Relaxed surfaces of ScPtSi (Pnma)

Miller indices refer to the conventional cell with roughly a = 6.6 Å, b = 4.1 Å, c = 7.3 Å. A slab's termination, or an adsorbate's site, needn't be the most stable one. Unless it was free, the lattice is the bulk crystal's, which may come from another functional.

A (210) slab with O added as an adsorbate (1 O, 16 Pt, 16 Sc and 16 Si atoms), relaxed in r2SCAN with the first 24 atoms held:
49
Lattice="7.2771 0 0 0 10.5853 0 0 0 24.5439" pbc="T T F"
Si 4.301 3.823 6.422
Si 6.614 9.116 6.422
Sc 5.124 1.152 6.611
Sc 5.791 6.445 6.611
Pt 6.628 3.691 6.997
Pt 4.288 8.983 6.997
Pt 0.496 0.321 7.551
Pt 3.142 5.613 7.551
Sc 2.093 2.831 7.767
Sc 1.545 8.124 7.767
Si 2.856 0.017 8.032
Si 0.782 5.31 8.032
Si 6.672 2.044 8.775
Si 4.244 7.336 8.775
Sc 5.113 4.494 9.156
Sc 5.803 9.786 9.156
Pt 4.263 1.657 9.276
Pt 6.653 6.949 9.276
Pt 0.633 3.631 10.155
Pt 3.005 8.923 10.155
Sc 1.484 0.786 10.433
Sc 2.155 6.079 10.433
Si 2.999 3.154 10.723
Si 0.639 8.447 10.723
Si 4.279 0.071 11.317
Si 6.627 5.335 11.358
Sc 5.8 2.436 11.632
Sc 5.107 7.699 11.607
Pt 4.261 4.87 11.906
Pt 6.63 10.18 11.884
Pt 0.601 6.878 12.726
Pt 3.022 1.564 12.761
Sc 1.471 4.019 12.925
Sc 2.177 9.291 12.896
Si 0.623 1.141 13.271
Si 3.015 6.458 13.284
Si 6.475 8.522 13.938
Si 4.418 3.194 14.052
Sc 5.163 0.378 14.283
Sc 5.815 5.683 14.431
Pt 6.782 2.871 14.468
Pt 4.146 8.17 14.484
Pt 0.649 10.068 15.042
Pt 2.943 4.844 15.05
Sc 1.342 7.227 15.439
Sc 2.176 1.969 15.458
Si 2.961 9.894 15.645
Si 0.756 4.369 15.833
O 7.19 5.85 16.004

A (210) slab (16 Pt, 16 Sc and 16 Si atoms), relaxed in r2SCAN with the first 24 atoms held:
48
Lattice="7.2771 0 0 0 10.5853 0 0 0 24.5439" pbc="T T F"
Si 4.301 3.823 6.422
Si 6.614 9.116 6.422
Sc 5.124 1.152 6.611
Sc 5.791 6.445 6.611
Pt 6.628 3.691 6.997
Pt 4.288 8.983 6.997
Pt 0.496 0.321 7.551
Pt 3.142 5.613 7.551
Sc 2.093 2.831 7.767
Sc 1.545 8.124 7.767
Si 2.856 0.017 8.032
Si 0.782 5.31 8.032
Si 6.672 2.044 8.775
Si 4.244 7.336 8.775
Sc 5.113 4.494 9.156
Sc 5.803 9.786 9.156
Pt 4.263 1.657 9.276
Pt 6.653 6.949 9.276
Pt 0.633 3.631 10.155
Pt 3.005 8.923 10.155
Sc 1.484 0.786 10.433
Sc 2.155 6.079 10.433
Si 2.999 3.154 10.723
Si 0.639 8.447 10.723
Si 4.278 0.077 11.318
Si 6.638 5.368 11.318
Sc 5.794 2.445 11.611
Sc 5.121 7.737 11.609
Pt 4.27 4.892 11.89
Pt 6.646 10.186 11.891
Pt 3.014 1.569 12.77
Pt 0.624 6.863 12.768
Sc 1.476 4.029 12.888
Sc 2.162 9.319 12.886
Si 0.608 1.185 13.274
Si 3.034 6.479 13.272
Si 4.42 3.215 14.011
Si 6.496 8.507 14.01
Sc 5.19 0.403 14.27
Sc 5.727 5.694 14.271
Pt 6.779 2.91 14.492
Pt 4.137 8.205 14.493
Pt 2.99 4.828 15.053
Pt 0.649 10.12 15.052
Sc 2.148 2.086 15.432
Sc 1.489 7.373 15.428
Si 0.659 4.712 15.607
Si 2.977 10.006 15.606
